Relaxed crystal structures

SrZnPF (P4/nmm), relaxed in r2SCAN+rVV10:
{"group": "P4/nmm", "origin": 2, "cell": {"a": 3.998, "c": 8.949}, "sites": [["Sr", "2c", 0.25, 0.25, 0.3408], ["Zn", "2a", 0.75, 0.25, 0], ["P", "2c", 0.25, 0.25, 0.8379], ["F", "2b", 0.75, 0.25, 0.5]]}

SrZnOS (P63mc), relaxed in r2SCAN+rVV10:
{"group": "P6_3mc", "cell": {"a": 3.83, "c": 12.066}, "sites": [["Sr", "2b", "1/3", "2/3", 0.817], ["Zn", "2b", "1/3", "2/3", 0.0881], ["S", "2a", 0, 0, 0.0088], ["O", "2b", "1/3", "2/3", 0.2441]]}

SrZnOS (P63mc), relaxed in r2SCAN+rVV10:
{"group": "P6_3mc", "cell": {"a": 3.899, "c": 11.495}, "sites": [["Sr", "2b", "1/3", "2/3", 0.317], ["Zn", "2a", 0, 0, 0.0854], ["S", "2b", "1/3", "2/3", 0.0122], ["O", "2a", 0, 0, 0.2491]]}

SrZnI4 (I-42m), relaxed in r2SCAN+rVV10:
{"group": "I-42m", "cell": {"a": 7.548, "c": 8.271}, "sites": [["Sr", "2b", 0, 0, 0.5], ["Zn", "2a", 0, 0, 0], ["I", "8i", 0.2005, 0.2005, 0.1785]]}

SrZnI4 (I222), relaxed in r2SCAN+rVV10:
{"group": "I222", "cell": {"a": 7.907, "b": 7.17, "c": 8.213}, "sites": [["Sr", "2c", 0, 0, 0.5], ["Zn", "2a", 0, 0, 0], ["I", "8k", 0.1766, 0.227, 0.1803]]}

SrPbZnI6 (P1), relaxed in r2SCAN+rVV10:
{"group": "P1", "cell": {"a": 7.923, "b": 7.849, "c": 7.538, "alpha": 100.88, "beta": 69.39, "gamma": 120.54}, "sites": [["Sr", "1a", 0.3333, 0.6667, 0], ["Pb", "1a", 0.68, 0.3572, -0.0108], ["Zn", "1a", 0.8866, 0.0065, 0.3737], ["I", "1a", 0.2327, 0.0027, 0.2877], ["I", "1a", 0.9149, 0.3269, 0.2868], ["I", "1a", 0.58, 0.6855, 0.2916], ["I", "1a", 0.7831, 0.0133, 0.7551], ["I", "1a", 0.08, 0.6838, 0.7621], ["I", "1a", 0.4267, 0.3291, 0.7548]]}

Sr2ZnH6 (Fm-3m), relaxed in r2SCAN+rVV10:
{"group": "Fm-3m", "cell": {"a": 7.469}, "sites": [["Sr", "8c", 0.25, 0.25, 0.25], ["Zn", "4a", 0, 0, 0], ["H", "24e", 0.2412, 0, 0]]}

SrZnBr4 (I-42m), relaxed in r2SCAN+rVV10:
{"group": "I-42m", "cell": {"a": 6.904, "c": 7.777}, "sites": [["Sr", "2a", 0, 0, 0], ["Zn", "2b", 0, 0, 0.5], ["Br", "8i", 0.2013, 0.2013, 0.3232]]}

SrZnSiSe4 (I222), relaxed in r2SCAN+rVV10:
{"group": "I222", "cell": {"a": 7.58, "b": 7.789, "c": 6.14}, "sites": [["Sr", "2a", 0, 0, 0], ["Zn", "2b", 0.5, 0, 0], ["Si", "2d", 0, 0.5, 0], ["Se", "8k", 0.1669, 0.3341, 0.2281]]}

SrZnSiTe4 (I222), relaxed in r2SCAN+rVV10:
{"group": "I222", "cell": {"a": 8.143, "b": 8.34, "c": 6.615}, "sites": [["Sr", "2a", 0, 0, 0], ["Zn", "2b", 0.5, 0, 0], ["Si", "2d", 0, 0.5, 0], ["Te", "8k", 0.1709, 0.3284, 0.2353]]}

SrZnSnSe4 (I222), relaxed in r2SCAN:
{"group": "I222", "cell": {"a": 7.796, "b": 7.888, "c": 6.441}, "sites": [["Sr", "2a", 0, 0, 0], ["Zn", "2b", 0.5, 0, 0], ["Sn", "2d", 0, 0.5, 0], ["Se", "8k", 0.1695, 0.3215, 0.2565]]}

SrZnGeSe4 (I222), relaxed in r2SCAN:
{"group": "I222", "cell": {"a": 7.729, "b": 7.83, "c": 6.252}, "sites": [["Sr", "2a", 0, 0, 0], ["Zn", "2b", 0.5, 0, 0], ["Ge", "2d", 0, 0.5, 0], ["Se", "8k", 0.1662, 0.3301, 0.2374]]}

SrZnSnSe4 (Ama2), relaxed in r2SCAN+rVV10:
{"group": "Ama2", "cell": {"a": 11.004, "b": 10.907, "c": 6.47}, "sites": [["Sr", "4a", 0, 0, 0], ["Zn", "4b", 0.25, 0.2363, 0.5016], ["Sn", "4b", 0.25, 0.2667, 0.0056], ["Se", "8c", 0.0748, 0.2481, 0.2596], ["Se", "4b", 0.25, 0.4271, 0.7257], ["Se", "4b", 0.25, 0.0775, 0.7686]]}
